Relaxed structures: Mg(0001) on YOF(0001) (rhombohedral oxyfluoride structure)

The metal film is strained to fit the substrate, and the learned potential PET-MAD placed it. DFT then relaxed the substrate's upper half and the film's two nearest planes, with the rest of the film rigid.

The substrate's slab alone (28 F, 28 O and 28 Y atoms), relaxed in r2SCAN+rVV10:
84
Lattice="-1.893 9.8363 0 -7.572 -6.5575 0 0 0 32.3226" pbc="T T F"
F -5.68 -3.28 5.5
F -7.573 -0.001 5.5
F -3.787 -0.001 5.5
F -0.001 -0.001 5.5
F -5.68 3.277 5.5
F -1.894 3.277 5.5
F -3.787 6.556 5.5
Y -7.572 -2.187 6.562
Y -3.787 -2.187 6.562
Y -5.679 1.092 6.562
Y -1.893 1.092 6.562
Y -7.572 4.37 6.562
Y -3.787 4.37 6.562
Y -1.893 7.649 6.562
O -7.573 -4.373 7.126
O -5.68 -1.094 7.126
O -1.894 -1.094 7.126
O -7.573 2.185 7.126
O -3.787 2.185 7.126
O -5.68 5.463 7.126
O -1.894 5.463 7.126
O -7.572 -2.187 8.813
O -3.786 -2.187 8.813
O -5.679 1.092 8.813
O -1.893 1.092 8.813
O -7.572 4.371 8.813
O -3.786 4.371 8.813
O -1.893 7.65 8.813
Y -7.572 -4.372 9.375
Y -5.679 -1.094 9.375
Y -1.893 -1.094 9.375
Y -7.572 2.185 9.375
Y -3.786 2.185 9.375
Y -5.679 5.464 9.375
Y -1.893 5.464 9.375
F -5.679 -3.279 10.426
F -7.572 0 10.426
F -3.786 0 10.426
F 0 0 10.426
F -5.679 3.279 10.426
F -1.893 3.279 10.426
F -3.786 6.557 10.426
F -7.572 -4.372 11.783
F -5.679 -1.093 11.783
F -1.893 -1.093 11.783
F -7.572 2.186 11.783
F -3.786 2.186 11.783
F -5.679 5.465 11.783
F -1.893 5.465 11.783
Y -5.679 -3.28 12.832
Y -7.572 -0.001 12.832
Y -3.786 -0.001 12.832
Y 0 -0.001 12.832
Y -5.679 3.278 12.832
Y -1.893 3.278 12.832
Y -3.786 6.557 12.832
O -7.572 -2.187 13.394
O -3.787 -2.187 13.394
O -5.68 1.092 13.394
O -1.893 1.092 13.394
O -7.572 4.371 13.394
O -3.787 4.371 13.394
O -1.893 7.65 13.394
O -5.68 -3.28 15.077
O -7.573 -0.001 15.077
O -3.787 -0.001 15.077
O -0.001 -0.001 15.077
O -5.68 3.278 15.077
O -1.894 3.278 15.077
O -3.787 6.556 15.077
Y -7.573 -2.187 15.643
Y -3.787 -2.187 15.643
Y -5.68 1.092 15.643
Y -1.894 1.092 15.643
Y -7.573 4.371 15.643
Y -3.787 4.371 15.643
Y -1.894 7.649 15.643
F -7.573 -4.373 16.704
F -5.68 -1.094 16.704
F -1.894 -1.094 16.704
F -7.573 2.185 16.704
F -3.787 2.185 16.704
F -5.68 5.464 16.704
F -1.894 5.464 16.704

The strained film alone (36 Mg atoms), relaxed in r2SCAN+rVV10:
36
Lattice="-1.893 9.8363 0 -7.572 -6.5575 0 0 0 32.3226" pbc="T T F"
Mg -6.365 -1.982 19.112
Mg -3.841 0.203 19.112
Mg -6.996 1.296 19.112
Mg -1.317 2.389 19.112
Mg -4.472 3.482 19.112
Mg -7.627 4.575 19.112
Mg -1.948 5.668 19.112
Mg -5.103 6.761 19.112
Mg -2.579 8.947 19.112
Mg -7.627 -5.625 21.647
Mg -5.103 -3.44 21.647
Mg -8.258 -2.347 21.647
Mg -2.579 -1.254 21.647
Mg -5.734 -0.161 21.647
Mg -8.889 0.932 21.647
Mg -3.21 2.025 21.647
Mg -6.365 3.118 21.647
Mg -3.841 5.304 21.647
Mg -6.365 -1.982 24.119
Mg -3.841 0.204 24.119
Mg -6.996 1.297 24.119
Mg -1.317 2.39 24.119
Mg -4.472 3.483 24.119
Mg -7.627 4.575 24.119
Mg -1.948 5.668 24.119
Mg -5.103 6.761 24.119
Mg -2.579 8.947 24.119
Mg -7.627 -5.625 26.682
Mg -5.103 -3.439 26.682
Mg -8.258 -2.346 26.682
Mg -2.579 -1.253 26.682
Mg -5.734 -0.16 26.682
Mg -8.889 0.932 26.682
Mg -3.21 2.025 26.682
Mg -6.365 3.118 26.682
Mg -3.841 5.304 26.682
